Relaxed surfaces of UNiZn (P-62m)

Miller indices refer to the conventional cell with roughly a = 6.4 Å, c = 4.2 Å. A slab's termination, or an adsorbate's site, needn't be the most stable one. Unless it was free, the lattice is the bulk crystal's, which may come from another functional.

A (0001) slab (18 Ni, 18 U and 18 Zn atoms), relaxed in r2SCAN with the first 26 atoms held:
54
Lattice="6.5722 0 0 0 11.3512 0 0 0 25.6108" pbc="T T F"
Ni 0.013 0 6.506
U 3.749 0 6.547
U 1.421 2.341 6.522
U 4.707 3.334 6.522
U 0.463 5.676 6.547
Ni 3.299 5.676 6.506
U 4.707 8.017 6.522
U 1.421 9.01 6.522
Zn 1.509 0 8.539
Zn 5.818 1.309 8.504
Ni 3.319 1.905 8.506
Ni 0.033 3.771 8.506
Zn 2.532 4.367 8.504
Zn 4.795 5.676 8.539
Zn 2.532 6.984 8.504
Ni 0.033 7.581 8.506
Ni 3.319 9.446 8.506
Zn 5.818 10.043 8.504
Ni 0.005 0 10.536
U 3.768 0 10.536
U 1.392 2.424 10.536
U 4.678 3.252 10.536
U 0.481 5.676 10.536
Ni 3.291 5.676 10.536
U 4.678 8.099 10.536
U 1.392 8.928 10.536
Ni 3.295 1.892 12.549
Ni 0.009 3.784 12.549
Ni 0.009 7.568 12.549
Ni 3.295 9.459 12.549
Zn 1.504 0 12.568
Zn 5.826 1.295 12.567
Zn 2.54 4.38 12.567
Zn 4.79 5.676 12.568
Zn 2.54 6.971 12.567
Zn 5.826 10.056 12.567
U 3.794 0 14.562
U 1.394 2.402 14.556
U 4.68 3.274 14.556
U 0.508 5.676 14.562
U 4.68 8.078 14.556
U 1.394 8.949 14.556
Ni 0.007 0 14.68
Ni 3.293 5.676 14.68
Ni 3.29 1.885 16.388
Ni 0.004 3.79 16.388
Ni 0.004 7.561 16.388
Ni 3.29 9.466 16.388
Zn 1.597 0 16.616
Zn 5.777 1.383 16.616
Zn 2.491 4.293 16.616
Zn 4.883 5.676 16.616
Zn 2.491 7.059 16.616
Zn 5.777 9.968 16.616

A (0001) slab with S added as an adsorbate (18 Ni, 1 S, 18 U and 18 Zn atoms, net moment 1.2 μB), relaxed in r2SCAN with the first 28 atoms held:
55
Lattice="6.5722 0 0 0 11.3512 0 0 0 25.6108" pbc="T T F"
Zn 1.594 0 6.484
Zn 5.775 1.382 6.485
Zn 2.489 4.293 6.485
Zn 4.88 5.676 6.484
Zn 2.489 7.058 6.485
Zn 5.775 9.969 6.485
Ni 3.288 1.885 6.712
Ni 0.002 3.79 6.712
Ni 0.002 7.561 6.712
Ni 3.288 9.466 6.712
Ni 0.005 0 8.423
Ni 3.291 5.676 8.423
U 3.791 0 8.538
U 1.392 2.402 8.544
U 4.678 3.273 8.544
U 0.505 5.676 8.538
U 4.678 8.078 8.544
U 1.392 8.949 8.544
Zn 1.501 0 10.536
Zn 5.823 1.294 10.536
Ni 3.294 1.891 10.536
Ni 0.007 3.785 10.536
Zn 2.537 4.382 10.536
Zn 4.787 5.676 10.536
Zn 2.537 6.97 10.536
Ni 0.007 7.566 10.536
Ni 3.294 9.461 10.536
Zn 5.823 10.057 10.536
U 1.391 2.442 12.563
U 4.667 3.259 12.553
U 0.479 5.672 12.572
Ni 3.284 5.677 12.562
U 4.693 8.095 12.571
U 1.396 8.922 12.564
Ni 0.001 11.345 12.559
U 3.757 11.338 12.562
Zn 5.803 1.317 14.538
Zn 1.496 0.006 14.578
Ni 3.3 1.905 14.584
Ni 6.571 3.773 14.605
Zn 2.518 4.383 14.615
Zn 4.794 5.679 14.585
Zn 2.548 6.98 14.587
Ni 0.052 7.578 14.6
Ni 3.338 9.445 14.586
Zn 5.835 10.037 14.604
U 3.767 11.334 16.549
Ni 6.427 0.138 16.585
U 1.395 2.397 16.571
U 4.678 3.249 16.562
Ni 3.401 5.521 16.638
U 0.44 5.756 16.614
U 4.706 8.043 16.633
U 1.471 9.047 16.62
S 2.552 6.919 18.16

A (0001) slab with S added as an adsorbate (18 Ni, 1 S, 18 U and 18 Zn atoms, net moment 0.2 μB), relaxed in r2SCAN with the first 28 atoms held:
55
Lattice="6.5722 0 0 0 11.3512 0 0 0 25.6108" pbc="T T F"
Zn 1.594 0 6.484
Zn 5.775 1.382 6.485
Zn 2.489 4.293 6.485
Zn 4.88 5.676 6.484
Zn 2.489 7.058 6.485
Zn 5.775 9.969 6.485
Ni 3.288 1.885 6.712
Ni 0.002 3.79 6.712
Ni 0.002 7.561 6.712
Ni 3.288 9.466 6.712
Ni 0.005 0 8.423
Ni 3.291 5.676 8.423
U 3.791 0 8.538
U 1.392 2.402 8.544
U 4.678 3.273 8.544
U 0.505 5.676 8.538
U 4.678 8.078 8.544
U 1.392 8.949 8.544
Zn 1.501 0 10.536
Zn 5.823 1.294 10.536
Ni 3.294 1.891 10.536
Ni 0.007 3.785 10.536
Zn 2.537 4.382 10.536
Zn 4.787 5.676 10.536
Zn 2.537 6.97 10.536
Ni 0.007 7.566 10.536
Ni 3.294 9.461 10.536
Zn 5.823 10.057 10.536
U 4.676 8.092 12.544
U 1.395 8.927 12.541
Ni 0.005 0.027 12.561
U 3.762 0.006 12.558
U 1.395 2.441 12.584
U 4.683 3.247 12.577
Ni 3.283 5.649 12.577
U 0.476 5.665 12.566
Zn 2.527 7.003 14.55
Ni 0.014 7.583 14.537
Zn 5.813 10.038 14.529
Zn 5.827 1.316 14.617
Ni 3.307 1.886 14.572
Zn 2.504 4.367 14.648
Zn 4.812 5.689 14.576
Ni 3.326 9.453 14.583
Zn 1.508 11.326 14.566
Ni 0.012 3.779 14.656
U 4.716 8.09 16.547
U 3.785 0.021 16.551
U 4.691 3.368 16.604
U 0.496 5.732 16.643
Ni 3.29 5.825 16.562
U 1.448 8.948 16.562
Ni 6.529 11.169 16.566
U 1.366 2.236 16.684
S 0.093 3.796 18.501
